Relaxed crystal structures

RbCuHfSe3 (P21/m), relaxed in r2SCAN:
{"group": "P2_1/m", "cell": {"a": 9.028, "b": 3.901, "c": 9.723, "beta": 113.2}, "sites": [["Rb", "2e", 0.2259, 0.25, 0.2571], ["Cu", "2e", 0.0823, 0.25, 0.5987], ["Hf", "2e", 0.6877, 0.25, 0.1649], ["Se", "2e", 0.1211, 0.25, 0.8606], ["Se", "2e", 0.5298, 0.25, 0.8557], ["Se", "2e", 0.7814, 0.25, 0.4539]]}

RbCuHfSe3 (Cmcm), relaxed in r2SCAN:
{"group": "Cmcm", "cell": {"a": 3.885, "b": 15.323, "c": 10.177}, "sites": [["Rb", "4c", 0, 0.7463, 0.25], ["Cu", "4c", 0, 0.4658, 0.25], ["Hf", "4a", 0, 0, 0], ["Se", "4c", 0, 0.0616, 0.25], ["Se", "8f", 0, 0.3822, 0.0503]]}

Cu2ZnSiTe2Se2 (C2), relaxed in r2SCAN:
{"group": "I2", "cell": {"a": 5.796, "b": 11.369, "c": 5.785, "beta": 90.48}, "sites": [["Cu", "2a", 0, 0, 0], ["Cu", "2b", 0, 0.2271, 0.5], ["Zn", "2a", 0, 0.4961, 0], ["Si", "2b", 0, 0.7296, 0.5], ["Te", "4c", 0.2575, 0.3592, 0.2558], ["Se", "4c", 0.2411, 0.6145, 0.7352]]}
